Relaxed structures from a DFT study of an adlayer of hfac on Ru(0001)

They can include metastable forms and reference structures, such as a clean host or a free molecule. Learned potentials proposed many of the starting structures, and made any amorphous part.

A slab (C5F6HO2Ru100), relaxed in rev-vdW-DF2 with the first 50 atoms held:
114
Lattice="13.5531 0 0 -6.7765 11.7373 0 0 0 27.5" pbc="T T F"
Ru 0 1.565 6
Ru 2.711 1.565 6
Ru 5.421 1.565 6
Ru 8.132 1.565 6
Ru 10.842 1.565 6
Ru -1.355 3.912 6
Ru 1.355 3.912 6
Ru 4.066 3.912 6
Ru 6.777 3.912 6
Ru 9.487 3.912 6
Ru -2.711 6.26 6
Ru 0 6.26 6
Ru 2.711 6.26 6
Ru 5.421 6.26 6
Ru 8.132 6.26 6
Ru -4.066 8.607 6
Ru -1.355 8.607 6
Ru 1.355 8.607 6
Ru 4.066 8.607 6
Ru 6.776 8.607 6
Ru -5.421 10.955 6
Ru -2.711 10.955 6
Ru 0 10.955 6
Ru 2.711 10.955 6
Ru 5.421 10.955 6
Ru 1.355 0.782 8.138
Ru 4.066 0.782 8.138
Ru 6.777 0.782 8.138
Ru 9.487 0.782 8.138
Ru 12.198 0.782 8.138
Ru 0 3.13 8.138
Ru 2.711 3.13 8.138
Ru 5.421 3.13 8.138
Ru 8.132 3.13 8.138
Ru 10.843 3.13 8.138
Ru -1.355 5.477 8.138
Ru 1.355 5.477 8.138
Ru 4.066 5.477 8.138
Ru 6.777 5.477 8.138
Ru 9.487 5.477 8.138
Ru -2.711 7.825 8.138
Ru 0 7.825 8.138
Ru 2.711 7.825 8.138
Ru 5.421 7.825 8.138
Ru 8.132 7.825 8.138
Ru -4.066 10.172 8.138
Ru -1.355 10.172 8.138
Ru 1.355 10.172 8.138
Ru 4.066 10.172 8.138
Ru 6.777 10.172 8.138
Ru 5.431 6.254 10.248
Ru -0.005 1.568 10.278
Ru 2.706 1.558 10.284
Ru 5.419 1.568 10.275
Ru 8.13 1.565 10.274
Ru 10.841 1.569 10.274
Ru -1.359 3.911 10.274
Ru 1.347 3.918 10.282
Ru 4.061 3.911 10.272
Ru 6.777 3.906 10.267
Ru 9.489 3.911 10.273
Ru -2.711 6.261 10.274
Ru -0.002 6.253 10.281
Ru 2.712 6.268 10.271
Ru 8.137 6.262 10.267
Ru -4.07 8.608 10.275
Ru -1.366 8.611 10.275
Ru 1.353 8.609 10.28
Ru 4.06 8.602 10.271
Ru 6.775 8.612 10.272
Ru -5.418 10.962 10.284
Ru -2.717 10.958 10.273
Ru -0.008 10.962 10.275
Ru 2.716 10.96 10.281
Ru 5.412 10.959 10.282
Ru 1.342 0.79 12.342
Ru 4.064 0.784 12.339
Ru 6.773 0.789 12.339
Ru 9.484 0.795 12.338
Ru 12.186 0.785 12.337
Ru -0.008 3.139 12.337
Ru 2.705 3.099 12.336
Ru 5.434 3.126 12.336
Ru 8.134 3.123 12.336
Ru 10.839 3.132 12.342
Ru -1.368 5.473 12.338
Ru 6.818 5.454 12.322
Ru 9.494 5.479 12.336
Ru -2.718 7.825 12.339
Ru 8.141 7.816 12.336
Ru -0.061 7.854 12.325
Ru -4.068 10.173 12.339
Ru -1.366 10.179 12.339
Ru 1.3 10.21 12.325
Ru 6.801 10.193 12.336
Ru 4.114 5.431 12.387
Ru 1.346 5.508 12.369
Ru 5.486 7.806 12.388
Ru 4.035 10.165 12.369
Ru 2.635 7.869 12.459
O 2.173 6.502 14.083
O 3.587 8.953 14.083
C 3.407 5.908 14.336
C 4.718 8.181 14.337
C 4.605 6.731 14.44
F 2.408 3.837 15.049
H 5.434 6.253 14.967
F 6.01 10.082 15.05
C 3.299 4.813 15.396
C 5.611 8.822 15.397
F 4.488 4.207 15.622
F 6.732 8.097 15.622
F 2.869 5.323 16.572
F 4.955 8.939 16.573

A slab (C5F6HO2Ru100), relaxed in rev-vdW-DF2 with the first 50 atoms held:
114
Lattice="13.5531 0 0 -6.7765 11.7373 0 0 0 27.5" pbc="T T F"
Ru 0 1.565 6
Ru 2.711 1.565 6
Ru 5.421 1.565 6
Ru 8.132 1.565 6
Ru 10.842 1.565 6
Ru -1.355 3.912 6
Ru 1.355 3.912 6
Ru 4.066 3.912 6
Ru 6.777 3.912 6
Ru 9.487 3.912 6
Ru -2.711 6.26 6
Ru 0 6.26 6
Ru 2.711 6.26 6
Ru 5.421 6.26 6
Ru 8.132 6.26 6
Ru -4.066 8.607 6
Ru -1.355 8.607 6
Ru 1.355 8.607 6
Ru 4.066 8.607 6
Ru 6.776 8.607 6
Ru -5.421 10.955 6
Ru -2.711 10.955 6
Ru 0 10.955 6
Ru 2.711 10.955 6
Ru 5.421 10.955 6
Ru 1.355 0.782 8.138
Ru 4.066 0.782 8.138
Ru 6.777 0.782 8.138
Ru 9.487 0.782 8.138
Ru 12.198 0.782 8.138
Ru 0 3.13 8.138
Ru 2.711 3.13 8.138
Ru 5.421 3.13 8.138
Ru 8.132 3.13 8.138
Ru 10.843 3.13 8.138
Ru -1.355 5.477 8.138
Ru 1.355 5.477 8.138
Ru 4.066 5.477 8.138
Ru 6.777 5.477 8.138
Ru 9.487 5.477 8.138
Ru -2.711 7.825 8.138
Ru 0 7.825 8.138
Ru 2.711 7.825 8.138
Ru 5.421 7.825 8.138
Ru 8.132 7.825 8.138
Ru -4.066 10.172 8.138
Ru -1.355 10.172 8.138
Ru 1.355 10.172 8.138
Ru 4.066 10.172 8.138
Ru 6.777 10.172 8.138
Ru 8.145 6.274 10.247
Ru 6.793 8.615 10.249
Ru -0.005 1.562 10.273
Ru 2.71 1.565 10.275
Ru 5.423 1.566 10.281
Ru 8.133 1.565 10.283
Ru 10.842 1.566 10.272
Ru -1.36 3.91 10.273
Ru 1.357 3.916 10.28
Ru 4.068 3.907 10.277
Ru 6.78 3.919 10.281
Ru 9.486 3.916 10.278
Ru -2.706 6.258 10.28
Ru -0.003 6.262 10.273
Ru 2.705 6.266 10.276
Ru 5.415 6.257 10.255
Ru -4.053 8.615 10.28
Ru -1.352 8.607 10.276
Ru 1.354 8.611 10.281
Ru 4.073 8.607 10.281
Ru -5.421 10.96 10.279
Ru -2.711 10.96 10.276
Ru 0.006 10.96 10.284
Ru 2.71 10.957 10.282
Ru 5.422 10.955 10.279
Ru 1.349 0.778 12.341
Ru 4.061 0.774 12.339
Ru 6.773 0.781 12.337
Ru 9.49 0.783 12.342
Ru 12.197 0.784 12.339
Ru -0.01 3.122 12.336
Ru 2.661 3.104 12.333
Ru 8.159 3.115 12.344
Ru 10.842 3.131 12.34
Ru -1.363 5.473 12.343
Ru 1.304 5.454 12.331
Ru 9.502 5.483 12.335
Ru -2.699 7.824 12.339
Ru -0.01 7.826 12.339
Ru 8.176 7.85 12.321
Ru -4.062 10.182 12.339
Ru -1.351 10.175 12.339
Ru 1.348 10.172 12.337
Ru 4.066 10.199 12.343
Ru 6.789 10.185 12.336
Ru 5.394 3.164 12.369
Ru 3.986 5.433 12.446
Ru 6.811 5.483 12.366
Ru 2.725 7.784 12.365
Ru 5.446 7.848 12.369
O 5.008 4.381 14.119
O 3.578 6.849 14.122
C 6.126 5.162 14.362
C 4.811 7.426 14.367
C 6.009 6.609 14.458
H 6.853 7.098 14.949
F 7.468 3.271 15.01
F 3.844 9.539 15
C 7.062 4.525 15.384
C 4.726 8.561 15.383
F 8.18 5.262 15.582
F 5.922 9.162 15.582
F 6.448 4.382 16.58
F 4.291 8.107 16.579

A slab (C5F6HO2Ru100), relaxed in rev-vdW-DF2 with the first 50 atoms held:
114
Lattice="13.5531 0 0 -6.7765 11.7373 0 0 0 27.5" pbc="T T F"
Ru 0 1.565 6
Ru 2.711 1.565 6
Ru 5.421 1.565 6
Ru 8.132 1.565 6
Ru 10.842 1.565 6
Ru -1.355 3.912 6
Ru 1.355 3.912 6
Ru 4.066 3.912 6
Ru 6.777 3.912 6
Ru 9.487 3.912 6
Ru -2.711 6.26 6
Ru 0 6.26 6
Ru 2.711 6.26 6
Ru 5.421 6.26 6
Ru 8.132 6.26 6
Ru -4.066 8.607 6
Ru -1.355 8.607 6
Ru 1.355 8.607 6
Ru 4.066 8.607 6
Ru 6.776 8.607 6
Ru -5.421 10.955 6
Ru -2.711 10.955 6
Ru 0 10.955 6
Ru 2.711 10.955 6
Ru 5.421 10.955 6
Ru 1.355 0.782 8.138
Ru 4.066 0.782 8.138
Ru 6.777 0.782 8.138
Ru 9.487 0.782 8.138
Ru 12.198 0.782 8.138
Ru 0 3.13 8.138
Ru 2.711 3.13 8.138
Ru 5.421 3.13 8.138
Ru 8.132 3.13 8.138
Ru 10.843 3.13 8.138
Ru -1.355 5.477 8.138
Ru 1.355 5.477 8.138
Ru 4.066 5.477 8.138
Ru 6.777 5.477 8.138
Ru 9.487 5.477 8.138
Ru -2.711 7.825 8.138
Ru 0 7.825 8.138
Ru 2.711 7.825 8.138
Ru 5.421 7.825 8.138
Ru 8.132 7.825 8.138
Ru -4.066 10.172 8.138
Ru -1.355 10.172 8.138
Ru 1.355 10.172 8.138
Ru 4.066 10.172 8.138
Ru 6.777 10.172 8.138
Ru 1.362 8.588 10.244
Ru 0.001 1.563 10.281
Ru 2.712 1.563 10.278
Ru 5.42 1.567 10.285
Ru 8.127 1.567 10.271
Ru 10.857 1.567 10.274
Ru -1.359 3.915 10.276
Ru 1.35 3.91 10.279
Ru 4.069 3.914 10.284
Ru 6.772 3.914 10.278
Ru 9.487 3.915 10.273
Ru 2.71 6.248 10.275
Ru -2.711 6.261 10.275
Ru -0.006 6.256 10.277
Ru 5.42 6.26 10.278
Ru 8.134 6.262 10.269
Ru -4.066 8.606 10.274
Ru -1.355 8.608 10.281
Ru 4.06 8.611 10.28
Ru 6.778 8.614 10.282
Ru -5.423 10.954 10.281
Ru -2.72 10.957 10.28
Ru -0.022 10.963 10.255
Ru 2.722 10.963 10.254
Ru 5.408 10.951 10.29
Ru 1.36 0.785 12.341
Ru 4.063 0.786 12.338
Ru 9.447 0.834 12.347
Ru 12.212 0.797 12.338
Ru -0.005 3.129 12.342
Ru 2.708 3.127 12.339
Ru 5.42 3.141 12.344
Ru 10.848 3.14 12.335
Ru 8.129 3.181 12.329
Ru 4.074 5.439 12.334
Ru -1.359 5.474 12.344
Ru 1.342 5.454 12.333
Ru 6.785 5.473 12.335
Ru 9.489 5.484 12.34
Ru -2.704 7.827 12.339
Ru -0.016 7.814 12.33
Ru 5.465 7.815 12.337
Ru 8.149 7.821 12.334
Ru -4.073 10.168 12.343
Ru -1.384 10.164 12.339
Ru 1.317 10.168 12.29
Ru 6.798 10.192 12.341
Ru 6.835 0.783 12.392
Ru 2.707 7.816 12.365
Ru 4.063 10.175 12.496
O 8.227 0.46 14.072
O 2.986 8.069 14.339
C 1.638 10.804 14.284
C 3.672 9.209 14.516
C 3.092 10.517 14.493
F 5.638 7.924 14.938
H 3.648 11.302 15.022
F -0.599 10.706 15.144
C 4.888 8.984 15.407
C 0.697 10.35 15.4
F 5.715 10.049 15.491
F 0.713 9.016 15.592
F 1.028 10.935 16.581
F 4.513 8.655 16.658

A slab (C5F6HO2Ru100), relaxed in rev-vdW-DF2 with the first 50 atoms held:
114
Lattice="13.5531 0 0 -6.7765 11.7373 0 0 0 27.5" pbc="T T F"
Ru 0 1.565 6
Ru 2.711 1.565 6
Ru 5.421 1.565 6
Ru 8.132 1.565 6
Ru 10.842 1.565 6
Ru -1.355 3.912 6
Ru 1.355 3.912 6
Ru 4.066 3.912 6
Ru 6.777 3.912 6
Ru 9.487 3.912 6
Ru -2.711 6.26 6
Ru 0 6.26 6
Ru 2.711 6.26 6
Ru 5.421 6.26 6
Ru 8.132 6.26 6
Ru -4.066 8.607 6
Ru -1.355 8.607 6
Ru 1.355 8.607 6
Ru 4.066 8.607 6
Ru 6.776 8.607 6
Ru -5.421 10.955 6
Ru -2.711 10.955 6
Ru 0 10.955 6
Ru 2.711 10.955 6
Ru 5.421 10.955 6
Ru 1.355 0.782 8.138
Ru 4.066 0.782 8.138
Ru 6.777 0.782 8.138
Ru 9.487 0.782 8.138
Ru 12.198 0.782 8.138
Ru 0 3.13 8.138
Ru 2.711 3.13 8.138
Ru 5.421 3.13 8.138
Ru 8.132 3.13 8.138
Ru 10.843 3.13 8.138
Ru -1.355 5.477 8.138
Ru 1.355 5.477 8.138
Ru 4.066 5.477 8.138
Ru 6.777 5.477 8.138
Ru 9.487 5.477 8.138
Ru -2.711 7.825 8.138
Ru 0 7.825 8.138
Ru 2.711 7.825 8.138
Ru 5.421 7.825 8.138
Ru 8.132 7.825 8.138
Ru -4.066 10.172 8.138
Ru -1.355 10.172 8.138
Ru 1.355 10.172 8.138
Ru 4.066 10.172 8.138
Ru 6.777 10.172 8.138
Ru -1.342 3.926 10.248
Ru -2.694 6.267 10.249
Ru -0.001 1.568 10.278
Ru 2.706 1.563 10.273
Ru 5.423 1.568 10.28
Ru 8.134 1.559 10.277
Ru 10.845 1.572 10.281
Ru 1.36 3.91 10.28
Ru 4.063 3.914 10.273
Ru 6.771 3.919 10.276
Ru 9.481 3.91 10.255
Ru 0.012 6.268 10.28
Ru 2.713 6.26 10.276
Ru 5.42 6.264 10.281
Ru 8.139 6.26 10.28
Ru -4.065 8.608 10.279
Ru -1.356 8.613 10.28
Ru 1.355 8.612 10.276
Ru 4.072 8.612 10.284
Ru 6.776 8.609 10.282
Ru -5.422 10.956 10.272
Ru -2.716 10.952 10.273
Ru 0 10.955 10.275
Ru 2.712 10.956 10.281
Ru 5.422 10.955 10.283
Ru 1.355 0.783 12.34
Ru 4.056 0.774 12.336
Ru 6.727 0.756 12.333
Ru 12.225 0.768 12.343
Ru 0.015 3.136 12.335
Ru 2.703 3.125 12.343
Ru 5.369 3.106 12.331
Ru -1.311 5.502 12.321
Ru 1.367 5.477 12.339
Ru 4.055 5.479 12.339
Ru -2.698 7.838 12.336
Ru 0.004 7.835 12.339
Ru 2.715 7.828 12.338
Ru 5.414 7.825 12.337
Ru 8.132 7.851 12.343
Ru -4.067 10.174 12.339
Ru -1.362 10.168 12.341
Ru 1.35 10.164 12.339
Ru 4.062 10.172 12.337
Ru 6.779 10.173 12.342
Ru 9.46 0.816 12.37
Ru 8.052 3.086 12.445
Ru 10.877 3.136 12.367
Ru 6.791 5.437 12.365
Ru 9.511 5.501 12.37
O 9.074 2.034 14.119
O 7.643 4.502 14.122
C 10.191 2.815 14.363
C 8.875 5.079 14.367
C 10.073 4.262 14.459
F 11.524 0.92 15.016
H -2.637 4.752 14.951
F 7.91 7.195 14.993
C 11.125 2.176 15.387
C 8.788 6.216 15.381
F -1.307 2.909 15.583
F -3.569 6.815 15.584
F 10.51 2.04 16.583
F 8.346 5.765 16.576

A slab (C5F6HO2Ru100), relaxed in rev-vdW-DF2 with the first 50 atoms held:
114
Lattice="13.5531 0 0 -6.7765 11.7373 0 0 0 27.5" pbc="T T F"
Ru 0 1.565 6
Ru 2.711 1.565 6
Ru 5.421 1.565 6
Ru 8.132 1.565 6
Ru 10.842 1.565 6
Ru -1.355 3.912 6
Ru 1.355 3.912 6
Ru 4.066 3.912 6
Ru 6.777 3.912 6
Ru 9.487 3.912 6
Ru -2.711 6.26 6
Ru 0 6.26 6
Ru 2.711 6.26 6
Ru 5.421 6.26 6
Ru 8.132 6.26 6
Ru -4.066 8.607 6
Ru -1.355 8.607 6
Ru 1.355 8.607 6
Ru 4.066 8.607 6
Ru 6.776 8.607 6
Ru -5.421 10.955 6
Ru -2.711 10.955 6
Ru 0 10.955 6
Ru 2.711 10.955 6
Ru 5.421 10.955 6
Ru 1.355 0.782 8.138
Ru 4.066 0.782 8.138
Ru 6.777 0.782 8.138
Ru 9.487 0.782 8.138
Ru 12.198 0.782 8.138
Ru 0 3.13 8.138
Ru 2.711 3.13 8.138
Ru 5.421 3.13 8.138
Ru 8.132 3.13 8.138
Ru 10.843 3.13 8.138
Ru -1.355 5.477 8.138
Ru 1.355 5.477 8.138
Ru 4.066 5.477 8.138
Ru 6.777 5.477 8.138
Ru 9.487 5.477 8.138
Ru -2.711 7.825 8.138
Ru 0 7.825 8.138
Ru 2.711 7.825 8.138
Ru 5.421 7.825 8.138
Ru 8.132 7.825 8.138
Ru -4.066 10.172 8.138
Ru -1.355 10.172 8.138
Ru 1.355 10.172 8.138
Ru 4.066 10.172 8.138
Ru 6.777 10.172 8.138
Ru 6.774 3.927 10.242
Ru -0.003 1.563 10.279
Ru 2.706 1.565 10.273
Ru 5.414 1.562 10.265
Ru 8.136 1.554 10.258
Ru 10.837 1.556 10.284
Ru -1.346 3.915 10.283
Ru 1.352 3.911 10.279
Ru 4.063 3.914 10.266
Ru 9.493 3.92 10.263
Ru -2.711 6.26 10.281
Ru -0.003 6.261 10.276
Ru 2.703 6.263 10.285
Ru 5.43 6.261 10.287
Ru 8.123 6.257 10.281
Ru -4.07 8.608 10.277
Ru -1.359 8.609 10.277
Ru 1.352 8.609 10.282
Ru 4.066 8.607 10.282
Ru 6.777 8.608 10.275
Ru -2.718 10.95 10.276
Ru 0 10.944 10.281
Ru -5.422 10.954 10.277
Ru 2.717 10.957 10.282
Ru 5.421 10.954 10.275
Ru 1.348 0.782 12.342
Ru 4.039 0.769 12.336
Ru 6.74 0.756 12.339
Ru 12.217 0.773 12.338
Ru 0.018 3.128 12.338
Ru 2.701 3.122 12.335
Ru 5.399 3.139 12.341
Ru 8.186 3.091 12.35
Ru 10.885 3.157 12.335
Ru -1.355 5.487 12.34
Ru 1.348 5.477 12.34
Ru 4.03 5.503 12.334
Ru 9.503 5.5 12.333
Ru -2.713 7.825 12.338
Ru -0.004 7.831 12.342
Ru 2.709 7.829 12.34
Ru 5.415 7.845 12.343
Ru 8.133 7.833 12.339
Ru 1.35 10.144 12.338
Ru -4.071 10.166 12.342
Ru -1.366 10.168 12.339
Ru 4.079 10.151 12.34
Ru 6.779 10.175 12.346
Ru 9.496 0.786 12.401
Ru 6.752 5.468 12.417
C 7.075 2.472 14.198
O 9.12 1.219 14.343
O 6.42 4.851 14.322
H 6.658 1.444 14.393
C 8.538 2.449 14.376
C 6.055 3.545 14.38
F 10.636 3.307 15.063
F 8.925 4.645 15.325
C 9.289 3.348 15.352
F 3.965 4.115 15.398
F 4.597 2.019 15.521
C 5.045 3.304 15.503
F 9.152 2.906 16.618
F 5.611 3.545 16.711

A slab (C10F12H2O4Ru100), relaxed in rev-vdW-DF2 with the first 50 atoms held:
128
Lattice="13.5531 0 0 -6.7765 11.7373 0 0 0 27.5" pbc="T T F"
Ru 0 1.565 6
Ru 2.711 1.565 6
Ru 5.421 1.565 6
Ru 8.132 1.565 6
Ru 10.842 1.565 6
Ru -1.355 3.912 6
Ru 1.355 3.912 6
Ru 4.066 3.912 6
Ru 6.777 3.912 6
Ru 9.487 3.912 6
Ru -2.711 6.26 6
Ru 0 6.26 6
Ru 2.711 6.26 6
Ru 5.421 6.26 6
Ru 8.132 6.26 6
Ru -4.066 8.607 6
Ru -1.355 8.607 6
Ru 1.355 8.607 6
Ru 4.066 8.607 6
Ru 6.776 8.607 6
Ru -5.421 10.955 6
Ru -2.711 10.955 6
Ru 0 10.955 6
Ru 2.711 10.955 6
Ru 5.421 10.955 6
Ru 1.355 0.782 8.138
Ru 4.066 0.782 8.138
Ru 6.777 0.782 8.138
Ru 9.487 0.782 8.138
Ru 12.198 0.782 8.138
Ru 0 3.13 8.138
Ru 2.711 3.13 8.138
Ru 5.421 3.13 8.138
Ru 8.132 3.13 8.138
Ru 10.843 3.13 8.138
Ru -1.355 5.477 8.138
Ru 1.355 5.477 8.138
Ru 4.066 5.477 8.138
Ru 6.777 5.477 8.138
Ru 9.487 5.477 8.138
Ru -2.711 7.825 8.138
Ru 0 7.825 8.138
Ru 2.711 7.825 8.138
Ru 5.421 7.825 8.138
Ru 8.132 7.825 8.138
Ru -4.066 10.172 8.138
Ru -1.355 10.172 8.138
Ru 1.355 10.172 8.138
Ru 4.066 10.172 8.138
Ru 6.777 10.172 8.138
Ru 0.009 6.254 10.243
Ru 6.785 8.618 10.247
Ru -0.007 1.565 10.273
Ru 2.709 1.565 10.272
Ru 5.423 1.569 10.277
Ru 8.13 1.568 10.286
Ru 10.836 1.558 10.281
Ru -1.363 3.908 10.269
Ru 1.361 3.909 10.268
Ru 4.073 3.905 10.272
Ru 6.777 3.916 10.28
Ru 9.481 3.921 10.285
Ru -2.703 6.268 10.273
Ru 2.712 6.268 10.263
Ru 5.415 6.26 10.255
Ru 8.145 6.264 10.255
Ru -4.054 8.617 10.286
Ru -1.358 8.602 10.27
Ru 1.354 8.617 10.286
Ru 4.073 8.609 10.279
Ru -5.43 10.966 10.279
Ru -2.704 10.964 10.282
Ru -0.001 10.966 10.29
Ru 2.713 10.964 10.294
Ru 5.417 10.959 10.277
Ru 1.344 0.785 12.339
Ru 4.056 0.789 12.334
Ru 6.758 0.79 12.333
Ru 9.479 0.792 12.344
Ru 12.194 0.787 12.338
Ru 0.005 3.121 12.331
Ru 2.664 3.101 12.326
Ru 8.152 3.13 12.344
Ru 10.839 3.1 12.335
Ru 1.342 5.43 12.307
Ru 2.738 7.778 12.35
Ru 8.114 7.875 12.302
Ru -4.116 10.219 12.324
Ru 1.371 10.19 12.339
Ru 4.067 10.202 12.342
Ru 6.778 10.19 12.333
Ru 5.392 3.161 12.369
Ru -1.309 5.432 12.38
Ru 3.996 5.438 12.437
Ru 6.796 5.485 12.362
Ru 9.502 5.522 12.36
Ru 0.045 7.805 12.387
Ru 5.441 7.847 12.374
Ru -1.384 10.173 12.365
Ru -2.77 7.871 12.459
O 4.992 4.379 14.107
O -3.229 6.505 14.087
O 3.56 6.842 14.122
O -1.839 8.97 14.082
C -1.989 5.918 14.336
C -0.704 8.206 14.342
C 6.109 5.16 14.364
C -0.8 6.757 14.445
C 4.792 7.422 14.369
C 5.989 6.606 14.464
F 7.517 3.297 14.967
F 10.599 3.827 15.04
H 0.036 6.287 14.968
H 6.833 7.094 14.958
F 3.836 9.547 14.983
F 0.678 10.083 14.968
C 7.026 4.509 15.395
C -2.082 4.818 15.392
C 4.703 8.561 15.38
C 0.19 8.868 15.388
F -0.883 4.231 15.617
F 5.902 9.152 15.592
F 8.087 5.284 15.694
F 1.256 8.105 15.702
F 6.358 4.257 16.541
F -0.499 9.113 16.523
F -2.522 5.317 16.569
F 4.248 8.116 16.571

A slab (C10F12H2O4Ru100), relaxed in rev-vdW-DF2 with the first 50 atoms held:
128
Lattice="13.5531 0 0 -6.7765 11.7373 0 0 0 27.5" pbc="T T F"
Ru 0 1.565 6
Ru 2.711 1.565 6
Ru 5.421 1.565 6
Ru 8.132 1.565 6
Ru 10.842 1.565 6
Ru -1.355 3.912 6
Ru 1.355 3.912 6
Ru 4.066 3.912 6
Ru 6.777 3.912 6
Ru 9.487 3.912 6
Ru -2.711 6.26 6
Ru 0 6.26 6
Ru 2.711 6.26 6
Ru 5.421 6.26 6
Ru 8.132 6.26 6
Ru -4.066 8.607 6
Ru -1.355 8.607 6
Ru 1.355 8.607 6
Ru 4.066 8.607 6
Ru 6.776 8.607 6
Ru -5.421 10.955 6
Ru -2.711 10.955 6
Ru 0 10.955 6
Ru 2.711 10.955 6
Ru 5.421 10.955 6
Ru 1.355 0.782 8.138
Ru 4.066 0.782 8.138
Ru 6.777 0.782 8.138
Ru 9.487 0.782 8.138
Ru 12.198 0.782 8.138
Ru 0 3.13 8.138
Ru 2.711 3.13 8.138
Ru 5.421 3.13 8.138
Ru 8.132 3.13 8.138
Ru 10.843 3.13 8.138
Ru -1.355 5.477 8.138
Ru 1.355 5.477 8.138
Ru 4.066 5.477 8.138
Ru 6.777 5.477 8.138
Ru 9.487 5.477 8.138
Ru -2.711 7.825 8.138
Ru 0 7.825 8.138
Ru 2.711 7.825 8.138
Ru 5.421 7.825 8.138
Ru 8.132 7.825 8.138
Ru -4.066 10.172 8.138
Ru -1.355 10.172 8.138
Ru 1.355 10.172 8.138
Ru 4.066 10.172 8.138
Ru 6.777 10.172 8.138
Ru 5.413 1.562 10.246
Ru 10.841 1.545 10.285
Ru 0.001 1.557 10.275
Ru 2.705 1.567 10.266
Ru 8.132 1.572 10.269
Ru -1.345 3.913 10.28
Ru 1.367 3.915 10.282
Ru 4.066 3.917 10.272
Ru 6.774 3.909 10.265
Ru 9.479 3.918 10.283
Ru -2.695 6.266 10.265
Ru 0.002 6.26 10.273
Ru 2.707 6.258 10.29
Ru 5.424 6.262 10.279
Ru 8.124 6.258 10.281
Ru -4.07 8.606 10.272
Ru -1.348 8.62 10.255
Ru 1.361 8.599 10.286
Ru 4.075 8.611 10.287
Ru 6.768 8.611 10.284
Ru -5.422 10.949 10.274
Ru 5.427 10.948 10.271
Ru -2.716 10.952 10.262
Ru 0.012 10.957 10.266
Ru 2.718 10.958 10.284
Ru 1.357 0.774 12.334
Ru 4.031 0.764 12.317
Ru 12.213 0.768 12.34
Ru 0.014 3.062 12.325
Ru 2.712 3.11 12.335
Ru 10.898 3.087 12.307
Ru 4.039 5.486 12.335
Ru 9.568 5.506 12.332
Ru 2.752 7.848 12.341
Ru 5.431 7.816 12.337
Ru 8.11 7.842 12.335
Ru 1.363 10.149 12.333
Ru -4.062 10.179 12.332
Ru -1.362 10.213 12.32
Ru 4.072 10.177 12.338
Ru 6.782 10.17 12.341
Ru 6.742 0.747 12.384
Ru 9.488 0.805 12.369
Ru 5.362 3.116 12.392
Ru 8.197 3.164 12.441
Ru -1.349 5.398 12.445
Ru 1.349 5.444 12.366
Ru 6.815 5.458 12.352
Ru -2.718 7.89 12.379
Ru 0.021 7.887 12.416
O 8.669 1.853 14.077
O 7.269 4.283 14.081
O 0.053 5.62 14.058
O -2.761 5.666 14.083
C 7.436 1.259 14.335
C 6.131 3.526 14.336
C -2.644 7.033 14.331
C 6.232 2.078 14.437
C -0.025 6.978 14.356
C -1.32 7.633 14.458
H 5.409 1.599 14.97
F 4.806 5.426 14.999
F 8.609 7.227 15.009
H -1.302 8.583 14.997
F 2.279 7.153 15.052
F 1.78 11.054 15.159
C 7.563 0.2 15.425
C 5.231 4.182 15.382
C 0.982 7.336 15.448
C -3.655 7.495 15.38
F 4.124 3.446 15.632
F -3.573 8.827 15.61
F -0.366 11.235 15.585
F 0.865 8.617 15.847
F 5.891 4.348 16.548
F 0.8 6.547 16.53
F 7.853 0.769 16.618
F -3.456 6.862 16.556
